Relaxed structures: amorphous Ag21Se54S25

A learned potential made each cell by melting and quenching, and DFT then relaxed it at 0 K.

A cell of the glass, with its volume free (Ag20S24Se52), relaxed in r2SCAN+rVV10:
96
Lattice="13.3013 0 0 0 13.3013 0 0 0 13.3013" pbc="T T T"
Se 6.067 0.36 0.292
Se 7.034 4.103 0.261
Ag 3.861 3.721 0.423
Se 7.294 6.401 0.497
Ag 9.134 11.401 0.629
Se 12.215 0.266 1.047
Se 13.195 2.824 1.149
S 11.261 5.409 1.204
Se 11.985 9.694 1.18
S 8.708 9.006 1.321
S 13.248 5.358 1.644
Se 1.941 1.964 1.729
Se 1.914 9.046 1.905
Se 3.547 5.682 2.127
Ag 5.435 7.424 2.142
Se 2.969 12.273 2.141
S 7.007 9.347 2.307
Se 7.239 3.492 2.547
Ag 11.012 2.007 2.686
Se 10.704 8.54 2.762
Se 5.098 2.518 2.871
Se 10.252 4.489 2.911
S 8.82 0.771 2.958
S 9.293 12.109 3.08
S 4.403 11.082 3.2
S 3.603 9.004 3.278
Ag 2.06 0.546 3.993
Se 3.975 4.282 4.02
Se 11.726 11.243 4.074
Se 8.322 6.42 4.223
Se 13.059 7.869 4.321
Ag 7.755 10.567 4.398
Se 12.521 0.092 4.496
Se 0.582 10.032 4.743
Se 0.813 3.956 4.864
Se 6.135 0.225 5.05
Ag 8.995 2.366 5.071
Se 8.485 8.299 5.602
S 8.29 4.745 5.662
S 5.199 7.37 5.74
S 1.73 2.205 5.821
Se 2.96 12.123 5.816
Se 11.99 3.722 5.896
Ag 5.759 4.829 6.116
S 12.088 7.032 6.095
Se 3.047 7.501 6.157
Ag 4.415 9.981 6.353
Se 6.572 11.645 6.411
Se 6.401 2.07 6.453
S 9.807 0.508 6.645
Se 11.949 0.396 6.826
Ag 3.894 2.577 7.035
Ag 10.482 8.379 7.423
S 11.593 10.667 7.465
Ag 6.603 8.204 7.637
S 1.822 12.623 7.659
Ag 9.041 11.695 7.796
S 12.518 3.961 8.024
Ag 0.163 6.337 8.134
Ag 1.217 2.615 8.436
Se 9.688 5.894 8.392
Se 2.854 6.498 8.385
Se 4.386 4.745 8.459
S 2.831 0.739 8.747
Se 7.358 5.802 8.847
S 8.488 9.454 8.792
Ag 2.54 10.496 8.932
S 0.63 8.825 9.036
Se 5.071 9.973 9.072
Se 9.374 2.07 9.171
S 12.227 9.947 9.226
Se 6.019 0.402 9.502
Se 8.336 0.131 10.043
Se 12.962 0.104 10.334
S 5.565 2.267 10.535
Se 10.53 6.52 10.562
Se 5.032 8.284 10.717
Se 12.385 4.986 10.934
Se 8.831 9.301 10.951
Se 1.189 3.158 11.091
S 9.305 3.329 11.072
Se 11.234 12.087 11.243
Ag 7.399 6.729 11.261
S 2.349 11.288 11.446
Se 2.579 4.872 11.724
Ag 1.034 9.145 11.676
S 11.123 3.209 11.853
Se 7.337 10.908 11.936
Se 1.341 13.179 11.931
Se 4.468 1.514 12.349
Se 11.989 8.331 12.549
Ag 0.661 6.47 12.681
Se 5.447 9.473 12.748
Se 10.325 0.205 12.942
Ag 4.25 11.839 12.999
Se 2.884 8.018 13.272

A cell of the glass, with its volume free (Ag22S26Se56), relaxed in r2SCAN+rVV10:
104
Lattice="13.7162 0 0 0 13.7162 0 0 0 13.7162" pbc="T T T"
Ag 11.837 7.274 0.012
Se 4.333 7.923 0.024
Se 5.316 1.777 0.492
Se 4.544 11.707 0.452
Se 5.819 5.828 0.56
Se 3.966 4.319 0.728
Se 0.929 6.562 0.725
Ag 6.905 10.462 0.754
Ag 11.295 12.164 0.8
S 0.006 13.238 0.88
Se 3.204 1.173 1.303
Ag 0.167 8.968 1.425
Se 2.623 10.158 1.9
Se 0.336 3.077 2.003
Se 11.84 3.818 1.977
S 7.009 8.41 2.297
S 11.013 7.238 2.372
S 12.071 10.407 2.405
S 8.937 4.374 2.508
Se 7.754 12.538 2.457
Se 0.358 0.726 2.644
Ag 2.787 5.71 2.588
Se 8.278 2.262 2.66
S 10.482 9.171 2.817
Ag 7.216 5.912 3.254
S 1.814 11.511 3.382
Se 5.889 9.513 3.739
Se 5.748 13.268 3.654
Se 10.826 13.51 3.718
Ag 12.044 5.661 4.023
S 4.881 6.038 4.043
S 1.139 8.315 4.11
Se 9.175 11.857 4.232
S 9.765 1.6 4.28
Se 0.962 6.116 4.406
Se 3.738 2.695 4.551
Ag 6.338 1.915 4.658
Ag 9.368 4.892 5.027
Se 3.299 0.431 5.131
Se 3.255 11.084 5.085
Se 4.825 7.849 5.168
S 13.472 9.213 5.251
Se 8.831 7.488 5.526
Ag 11.318 7.98 5.62
Ag 6.848 12.822 5.862
S 12.143 2.538 6.106
S 11.629 4.529 6.274
Se 7.927 3.014 6.384
Se 3.472 3.908 6.647
Se 1.233 4.412 6.588
Se 5.99 10.398 6.718
Se 11.145 11.049 6.661
S 2.122 11.171 6.898
Se 12.454 12.968 6.958
Ag 1.844 0.465 7.244
S 6.622 4.523 7.376
Ag 0.948 8.989 7.371
Se 0.014 2.406 7.646
S 8.406 13.268 7.643
Se 7.977 7.734 7.705
Se 12.659 7.38 8.064
Se 9.35 11.39 8.2
S 5.306 1.461 8.396
S 5.183 11.49 8.446
Ag 8.855 1.9 8.7
Se 8.077 5.564 8.663
Ag 12.012 4.893 8.811
Se 0.147 12.466 8.81
Se 4.092 7.515 8.961
S 3.411 1.541 9.119
Se 3.662 5.232 9.415
S 2.234 8.598 9.4
Se 11.909 9.008 9.571
Ag 2.989 10.991 9.779
Se 10.882 2.892 10.024
Se 6.561 2.078 10.133
Se 6.731 11.432 10.069
Se 3.104 13.551 10.64
S 12.949 13.305 10.675
Ag 5.729 4.557 10.768
Se 0.042 5.162 10.783
S 6.778 7.931 10.795
Se 9.443 13.336 10.841
Se 8.964 8.269 10.916
Se 0.943 2.999 10.956
Ag 5.686 13.573 11.222
Se 11.278 12.001 11.435
Se 13.012 8.33 11.596
Se 5.85 9.792 11.571
Se 10.017 4.34 11.669
Ag 3.036 4.544 11.961
Ag 12.637 1.828 12.221
Se 2.333 10.837 12.328
Se 2.434 7.153 12.682
Se 0.03 10.334 12.669
S 9.153 0.863 12.754
S 7.084 5.029 12.774
Se 11.919 4.652 13.045
Se 9.381 8.543 13.267
Ag 2.204 13.251 13.279
Ag 1.588 2.47 13.366
S 9.223 10.723 13.468
S 10.904 0.853 13.711
Se 6.291 13.313 13.689

A cell of the glass, with its volume free (Ag20S24Se52), relaxed in r2SCAN+rVV10:
96
Lattice="13.3474 0 0 0 13.3474 0 0 0 13.3474" pbc="T T T"
Se 6.072 3.603 0.105
Se 11.629 7.705 0.229
Se 6.785 10.34 0.269
S 13.172 4.251 0.98
Ag 4.747 1.359 1.102
Se 1.772 7.719 1.159
Ag 4.422 10.92 1.296
S 4.963 5.075 1.386
Se 8.12 8.799 1.399
Se 7.688 0.213 1.452
Se 2.411 12.575 1.58
S 3.107 4.365 1.777
Se 8.308 5.267 1.963
Se 11.395 11.656 2.034
Se 3.809 8.496 2.088
Ag 7.535 2.729 2.227
Se 12.81 2.458 2.326
Ag 10.052 0.54 2.595
Ag 6.511 7.222 2.744
S 3.35 2.591 2.772
S 10.779 2.891 2.92
Se 0.32 8.034 2.976
Se 9.399 9.877 3.102
Ag 0.409 12.363 3.053
Se 9.889 6.341 3.289
S 5.364 12.809 3.355
Se 0.553 5.924 4.058
S 6.031 9.477 4.112
Ag 7.461 11.517 4.178
S 5.774 5.67 4.521
S 2.748 5.981 4.579
Se 7.077 1.996 4.731
Ag 4.811 3.315 4.718
Se 1.002 2.788 4.93
Ag 10.932 4.549 4.878
Ag 8.538 8.023 4.935
S 2.921 10.916 4.891
Se 3.892 12.939 4.952
S 9.148 13.2 5.021
Se 12.674 13.035 5.207
Se 11.557 8.304 5.506
Se 10.769 11.691 5.455
Se 4.604 9.597 5.753
Se 8.598 3.257 6.091
Se 12.513 3.027 6.334
Se 6.718 6.496 6.309
S 3.017 6.57 6.478
S 0.335 8.696 6.49
Ag 0.879 11.368 6.547
Se 2.956 3.057 6.66
Se 10.86 6.511 6.739
Ag 7.823 12.338 6.942
Se 8.6 9.713 7.007
Ag 13.203 5.355 7.342
Se 7.238 4.5 7.525
S 2.385 4.931 7.673
Se 5.687 1.683 7.962
Se 5.54 12.677 8.148
Se 1.295 0.839 8.239
S 0.281 7.758 8.192
Ag 2.962 12.329 8.267
Se 6.871 9.068 8.354
S 3.007 9.902 8.366
S 12.678 11.225 8.64
Se 10.6 3.717 9.146
S 8.883 13.263 9.212
Ag 11.003 1.157 9.621
Se 13.149 13.04 9.781
Se 9.567 11.199 9.858
S 5.168 2.365 9.976
Se 10.659 7.231 9.984
Ag 12.335 9.241 10.031
S 4.112 9.466 9.987
Ag 2.712 2.256 10.107
S 5.173 5.922 10.123
Se 12.224 4.956 10.315
Se 7.651 10.181 10.514
Ag 6.638 0.129 10.619
Se 8.753 3.739 10.785
Se 0.216 2.786 10.946
Se 1.823 6.82 10.885
S 6.303 7.185 11.284
Se 2.992 12.993 11.305
Se 3.509 5.261 11.405
Se 2.654 8.954 11.591
Se 9.746 7.554 12.115
Se 8.537 0.184 12.603
Se 10.608 1.338 12.605
S 9.912 3.466 12.591
Se 4.931 12.836 12.608
Ag 7.724 5.791 12.748
S 12.54 9.552 12.717
Se 1.321 3.541 12.917
Se 1.233 12.645 12.944
Ag 4.973 8.201 13.115
Se 11.089 11.229 13.085

A cell of the glass, with its volume free (Ag22S26Se56), relaxed in r2SCAN+rVV10:
104
Lattice="13.7398 0 0 0 13.7398 0 0 0 13.7398" pbc="T T T"
Se 12.242 9.446 0.049
S 10.21 4.907 0.262
Se 0.997 7.128 0.349
Se 8.75 9.751 0.354
Se 10.384 2.723 0.678
Ag 3.526 6.222 0.73
Se 6.94 6.605 0.851
Se 0.937 11.261 0.939
Ag 2.941 0.514 1.378
Se 11.556 13.492 1.374
Se 8.011 2.787 1.881
Se 13.348 6.024 1.907
S 9.565 5.656 2.088
Se 7.581 0.544 2.222
Se 4.376 10.19 2.196
Ag 0.218 3.527 2.318
Se 11.994 9.533 2.38
S 2.914 4.541 2.534
S 3.507 8.189 2.51
Se 0.734 1.015 2.624
S 7.095 8.032 2.618
Se 2.557 11.71 2.593
Se 4.849 3.493 2.827
Ag 9.7 8.279 2.922
Se 10.591 12.27 3.111
Se 10.958 4.97 3.655
Ag 13.364 7.736 3.806
Se 9.058 0.179 4.081
S 6.123 7.294 4.242
Ag 9.301 2.973 4.464
Se 5.416 12.988 4.618
S 1.382 0.496 4.713
Ag 2.659 5.529 4.771
Ag 2.546 8.342 4.786
Se 3.959 2.494 4.877
Se 0.51 9.913 4.904
Se 0.308 3.767 5.024
S 10.426 9.292 5.187
Se 11.918 2.471 5.515
Se 7.843 6.43 5.485
Ag 11.063 6.892 5.551
Se 13.56 13.008 5.623
S 5.525 1.161 5.69
Se 7.351 4.161 5.792
Se 0.064 5.942 5.822
Se 3.824 11.579 5.944
Ag 7.601 12.483 6.091
Se 3.917 6.863 6.62
Se 9.031 10.264 6.602
S 13.575 9.532 6.992
Se 12.586 0.901 7.094
Ag 4.146 4.206 7.068
S 10.736 11.679 7.438
Se 3.072 13.08 7.506
Se 10.218 5.254 7.584
Ag 7.374 7.848 7.574
Ag 9.883 2.659 7.746
Se 8.435 0.529 8.023
Se 1.779 9.503 8.025
Se 5.294 9.633 8.216
Se 1.811 3.426 8.301
Se 2.236 7.226 8.298
Se 6.337 3.639 8.48
Se 6.415 11.65 8.68
Se 12.224 5.348 8.883
S 9.9 12.704 8.898
S 1.506 1.378 9.184
Se 9.09 8.681 9.458
S 13.355 12.313 9.477
Ag 8.597 4.802 9.586
Ag 4.579 13.167 9.64
Ag 2.042 11.71 9.663
S 6.409 6.772 10.014
S 12.463 8.875 9.975
S 11.15 2.139 10.111
S 1.462 4.59 10.214
Se 5.073 8.547 10.337
Ag 7.255 0.504 10.376
S 2.956 1.003 10.526
Ag 8.448 11.082 10.55
S 0.444 8.034 10.701
Se 5.91 2.859 10.765
Se 11.419 4.242 10.765
S 3.177 5.511 10.783
S 8.254 7.17 10.844
Se 12.289 10.923 10.828
Ag 12.992 0.58 10.889
S 7.729 3.584 11.694
S 2.666 10.65 11.833
Ag 9.445 1.714 11.987
Se 13.558 6.435 12.103
Se 5.448 13.106 12.191
Se 4.007 4.43 12.543
Se 7.109 9.783 12.478
Se 8.497 13.028 12.497
Ag 2.592 2.196 12.81
S 1.651 12.16 12.821
S 0.262 1.384 13.041
Se 10.824 12.625 13.031
Se 10.384 8.256 13.106
Se 5.381 7.734 13.315
Ag 4.688 10.674 13.299
Se 13.034 3.256 13.626
Se 4.991 1.101 13.719

A cell of the glass, with its volume free (Ag20S24Se52), relaxed in r2SCAN+rVV10:
96
Lattice="13.2612 0 0 0 13.2612 0 0 0 13.2612" pbc="T T T"
S 12.805 9.919 0.17
Ag 3.741 2.36 0.256
S 0.567 0.117 0.417
Ag 7.303 8.76 0.367
S 1.562 9.779 0.414
Se 9.295 1.041 0.561
Ag 12.265 3.44 0.988
Se 4.734 8.671 1.006
Ag 2.48 11.916 1.284
Se 9.751 4.241 1.391
Se 9.265 6.55 1.442
Se 8.182 10.907 1.445
Ag 11.642 0.518 1.466
Ag 6.104 12.447 1.55
Se 4.124 4.8 1.913
Se 11.751 9.294 2.034
Se 3.971 0.551 2.075
Se 7.959 1.049 2.451
Se 4.349 10.449 2.459
Se 6.15 3.984 2.633
Se 4.331 7.051 2.775
Se 1.26 6.591 3.026
S 12.361 6.116 3.213
Se 1.553 2.337 3.288
Se 8.139 6.879 3.558
Se 10.842 12.557 3.609
Se 12.474 2.703 3.668
Se 12.403 10.8 3.734
S 7.518 10.293 3.92
Se 8.9 2.814 3.972
Se 1.486 8.653 4.175
Se 9.13 8.813 4.415
S 12.176 4.698 4.645
Ag 5.473 9.004 4.746
S 2.252 11.929 4.837
Ag 8.342 12.403 5
Se 5.886 3.749 5.074
Se 2.421 2.41 5.442
Se 3.725 4.419 5.502
S 5.448 0.176 5.637
Ag 11.309 0.811 5.756
S 8.884 1.577 5.789
Se 3.083 8.288 5.801
Se 4.287 11.523 5.754
S 11.973 7.766 6.322
S 0.936 11.731 6.387
S 6.057 7.168 6.529
Se 9.233 5.496 6.67
S 0.271 0.346 6.788
Ag 10.958 9.769 7.123
S 9.783 11.842 7.209
Se 11.355 2.884 7.393
S 7.886 7.225 7.387
S 5.615 0.843 7.584
Se 11.101 6.494 7.864
Se 6.717 10.369 7.865
Se 1.305 8.316 7.967
S 3.707 1.325 8.136
Se 0.893 5.297 8.097
Ag 9.046 3.593 8.448
Ag 11.744 12.906 8.456
Se 0.024 3.009 8.634
Ag 4.226 10.9 8.6
Ag 4.9 6.737 8.766
Se 8.207 11.921 8.764
Se 2.951 4.71 9.021
Se 6.713 4.577 9.134
S 3.125 8.691 9.207
S 3.008 13.037 9.301
Se 13.07 7.883 9.891
Se 11.835 9.855 9.878
Se 8.789 8.326 10.039
Ag 6.233 9.02 10.097
Se 8.863 1.759 10.248
Se 0.223 11.531 10.207
Se 5.676 2.85 10.322
Se 10.997 0.856 10.636
Ag 8.428 5.81 10.844
Se 10.856 4.765 10.958
S 2.53 4.359 11.205
Ag 12.7 2.799 11.339
Ag 2.397 10.146 11.257
Se 4.953 7.024 11.426
Se 3.528 0.265 11.468
Se 5.663 12.553 11.711
S 5.029 10.437 11.818
Se 9.489 9.036 12.146
S 11.629 6.43 12.244
Se 2.09 6.244 12.252
Ag 8.935 3.343 12.356
Se 9.25 11.419 12.392
Ag 11.892 12.199 12.357
Se 6.123 3.092 12.576
Se 6.758 6.398 12.809
S 0.978 2.115 13.198
S 0.012 5.771 13.196

A cell of the glass, with its volume free (Ag22S26Se56), relaxed in r2SCAN+rVV10:
104
Lattice="13.65 0 0 0 13.65 0 0 0 13.65" pbc="T T T"
S 4.008 5.256 0.093
Se 11.392 5.986 0.177
Ag 7.804 5.821 0.359
Ag 9.853 9.59 0.702
S 1.049 6.438 0.856
Se 7.517 12.411 0.915
Se 8.046 3.255 0.974
S 0.228 8.352 0.995
S 2.821 2.388 1.369
Ag 0.368 3.068 1.438
Se 2.403 12.599 1.547
Se 10.929 0.998 1.599
S 4.142 4.019 1.613
Ag 7.125 9.936 1.653
Se 10.041 7.146 1.777
Se 11.654 3.194 2.366
S 4.104 8.765 2.406
Se 0.35 13.152 2.471
S 6.274 6.34 2.643
Se 10.699 10.908 2.833
Ag 8.772 0.126 2.9
Se 1.167 5.565 2.937
Ag 12.135 8.621 2.968
Se 7.653 2.728 3.175
S 4.48 7.08 3.406
Se 5.256 10.522 3.434
Ag 1.799 1.563 3.499
S 12.819 5.568 3.833
Se 8.108 8.612 3.844
Se 5.322 0.519 4.108
Ag 7.759 5.35 4.282
S 0.713 8.517 4.279
Se 1.883 10.347 4.36
Ag 10.271 6.975 4.471
S 9.27 10.424 4.455
Se 7.071 12.62 4.489
S 3.444 13.149 4.74
Se 4.322 4.013 4.793
Se 0.179 11.97 4.797
Se 11.042 13.296 4.869
Ag 12.283 3.364 4.971
Ag 6.116 9.514 5.607
Se 9.847 4.696 5.668
Ag 1.821 6.725 5.696
Se 1.038 2.413 5.775
Se 11.266 8.893 6.08
Se 10.92 1.51 6.242
Se 2.484 4.221 6.309
Se 6.001 4.503 6.356
S 7.143 2.594 6.547
Se 4.169 7.555 6.594
Ag 3.569 10.185 6.679
Ag 12.026 11.506 6.825
S 3.462 12.737 6.758
Se 13.28 8.023 6.995
Ag 1.02 13.509 7.044
Se 5.602 1.139 7.151
Se 8.384 12.528 7.605
Se 9.658 5.946 7.683
S 7.036 9.271 7.863
Ag 9.475 9.037 8.13
Se 12.438 1.083 8.152
Se 12.989 3.323 8.513
S 10.24 11.765 8.624
S 1.793 9.669 8.652
Se 6.743 11.304 8.711
Se 4.303 6.673 8.785
Se 0.361 11.455 8.824
Se 7.887 5.137 9.051
Se 2.968 2.302 9.208
Se 12.534 7.124 9.178
Se 2.193 5.972 9.379
Se 5.342 1.719 9.47
Se 8.358 1.506 9.623
S 3.38 9.686 9.961
S 11.033 8.474 10.057
Ag 10.575 0.021 10.163
Se 11.603 3.925 10.394
Se 2.786 12.525 10.383
S 8.468 3.489 10.5
Ag 8.905 7.123 10.67
Ag 12.301 10.667 10.664
Se 1.795 0.961 10.824
Ag 0.764 7.701 10.86
Ag 3.051 4.222 11.146
S 13.266 4.863 11.511
Se 7.153 8.941 11.505
Se 4.802 12.901 11.615
S 2.801 8.769 11.685
S 12.082 0.956 11.872
Se 9.071 10.383 12.014
Se 5.61 4.361 12.144
S 9.887 5.429 12.414
S 8.252 12.371 12.465
Se 0.915 3.46 12.55
Se 12.605 8.325 12.786
S 13.229 13.411 13
Se 12.45 11.316 13.147
Se 10.159 1.618 13.164
Se 6.154 2.387 13.187
Ag 3.699 0.867 13.316
Se 4.586 11.124 13.38
Se 2.338 10.718 13.475
Se 6.529 8.033 13.577
